Relaxed surfaces of ScZr6N8 (Fm-3m)

Miller indices refer to the conventional cell with roughly a = 9.1 Å. A slab's termination, or an adsorbate's site, needn't be the most stable one. Unless it was free, the lattice is the bulk crystal's, which may come from another functional.

A (100) slab (16 N, 2 Sc and 12 Zr atoms), relaxed in r2SCAN with the first 15 atoms held:
30
Lattice="6.4192 0 0 0 6.4192 0 0 0 21.8934" pbc="T T F"
Zr 3.21 0 9.854
N 1.665 1.665 9.854
N 4.754 1.665 9.854
Zr 0 3.21 9.854
Sc 3.21 3.21 9.854
N 1.665 4.754 9.854
N 4.754 4.754 9.854
N 3.21 3.21 12.039
N 3.21 0 12.124
Zr 1.605 1.605 12.124
Zr 4.814 1.605 12.124
N 0 3.21 12.124
Zr 1.605 4.814 12.124
Zr 4.814 4.814 12.124
N 0 0 12.209
N 0 0 7.415
N 3.21 0 7.574
N 0 3.21 7.574
N 3.21 3.21 7.588
Zr 1.577 1.577 7.737
Zr 4.842 1.577 7.737
Zr 1.577 4.842 7.737
Zr 4.842 4.842 7.737
Zr 3.21 0 14.312
N 1.52 1.52 14.285
N 4.899 1.52 14.285
Zr 0 3.21 14.312
N 1.52 4.899 14.285
N 4.899 4.899 14.285
Sc 0 0 14.362

A (100) slab (16 N, 2 Sc and 12 Zr atoms), relaxed in r2SCAN with the first 15 atoms held:
30
Lattice="6.4192 0 0 0 6.4192 0 0 0 21.8934" pbc="T T F"
N 0 0 6.165
N 3.21 0 6.324
N 0 3.21 6.324
N 3.21 3.21 6.338
Zr 1.577 1.577 6.487
Zr 4.842 1.577 6.487
Zr 1.577 4.842 6.487
Zr 4.842 4.842 6.487
Zr 3.21 0 8.604
N 1.665 1.665 8.604
N 4.754 1.665 8.604
Zr 0 3.21 8.604
Sc 3.21 3.21 8.604
N 1.665 4.754 8.604
N 4.754 4.754 8.604
N 3.21 3.21 10.74
Zr 1.604 1.604 10.905
Zr 4.815 1.604 10.905
Zr 1.604 4.815 10.905
Zr 4.815 4.815 10.905
N 0 0 10.958
N 3.21 0 10.98
N 0 3.21 10.98
Sc 0 0 13.135
Zr 3.21 0 13.113
N 1.519 1.519 13.065
N 4.9 1.519 13.065
Zr 0 3.21 13.113
N 1.519 4.9 13.065
N 4.9 4.9 13.065

A (100) slab (16 N, 2 Sc and 12 Zr atoms), relaxed in r2SCAN with the first 15 atoms held:
30
Lattice="6.4192 0 0 0 6.4192 0 0 0 21.8934" pbc="T T F"
Sc 0 0 6.282
Zr 3.21 0 6.331
Zr 0 3.21 6.331
N 1.52 1.52 6.358
N 4.899 1.52 6.358
N 1.52 4.899 6.358
N 4.899 4.899 6.358
N 0 0 8.435
N 3.21 0 8.52
Zr 1.605 1.605 8.52
Zr 4.814 1.605 8.52
N 0 3.21 8.52
Zr 1.605 4.814 8.52
Zr 4.814 4.814 8.52
N 3.21 3.21 8.604
Zr 3.21 0 10.799
Zr 0 3.21 10.799
Sc 3.21 3.21 10.777
N 1.66 1.66 10.871
N 4.759 1.66 10.871
N 1.66 4.759 10.871
N 4.759 4.759 10.871
Zr 1.58 1.58 12.955
Zr 4.839 1.58 12.955
Zr 1.58 4.839 12.955
Zr 4.839 4.839 12.955
N 3.21 0 13.092
N 0 3.21 13.092
N 3.21 3.21 13.106
N 0 0 13.292

A (100) slab with F added as an adsorbate (1 F, 16 N, 2 Sc and 12 Zr atoms), relaxed in r2SCAN with the first 15 atoms held:
31
Lattice="6.4192 0 0 0 6.4192 0 0 0 21.8934" pbc="T T F"
N 0 0 6.165
N 3.21 0 6.324
N 0 3.21 6.324
N 3.21 3.21 6.338
Zr 1.577 1.577 6.487
Zr 4.842 1.577 6.487
Zr 1.577 4.842 6.487
Zr 4.842 4.842 6.487
Zr 3.21 0 8.604
N 1.665 1.665 8.604
N 4.754 1.665 8.604
Zr 0 3.21 8.604
Sc 3.21 3.21 8.604
N 1.665 4.754 8.604
N 4.754 4.754 8.604
N 3.21 3.209 10.753
Zr 1.591 1.618 10.949
Zr 4.828 1.618 10.948
N 3.21 0.003 10.999
N 0 3.212 10.954
Zr 1.59 4.805 10.953
Zr 4.829 4.805 10.953
N 0 6.419 10.975
N 1.503 1.528 13.061
N 4.92 1.53 13.061
N 4.862 4.949 13.051
N 1.561 4.951 13.051
Sc 0 6.406 13.173
Zr 3.207 6.38 13.16
Zr 6.416 3.138 13.408
F 0.001 3.259 15.33

A (100) slab with F added as an adsorbate (1 F, 16 N, 2 Sc and 12 Zr atoms), relaxed in r2SCAN with the first 15 atoms held:
31
Lattice="6.4192 0 0 0 6.4192 0 0 0 21.8934" pbc="T T F"
Sc 0 0 6.282
Zr 3.21 0 6.331
Zr 0 3.21 6.331
N 1.52 1.52 6.358
N 4.899 1.52 6.358
N 1.52 4.899 6.358
N 4.899 4.899 6.358
N 0 0 8.435
N 3.21 0 8.52
Zr 1.605 1.605 8.52
Zr 4.814 1.605 8.52
N 0 3.21 8.52
Zr 1.605 4.814 8.52
Zr 4.814 4.814 8.52
N 3.21 3.21 8.604
Zr 3.159 0.038 10.803
Zr 0.038 3.159 10.803
Sc 3.201 3.201 10.805
N 1.671 1.671 10.868
N 4.76 1.655 10.877
N 1.655 4.76 10.877
N 4.758 4.758 10.866
Zr 4.838 4.838 12.927
Zr 4.854 1.575 12.967
Zr 1.575 4.854 12.967
N 3.216 0 13.054
N 0 3.216 13.054
N 3.245 3.245 13.074
Zr 1.601 1.601 13.259
N 6.409 6.409 13.255
F 1.731 1.731 15.204
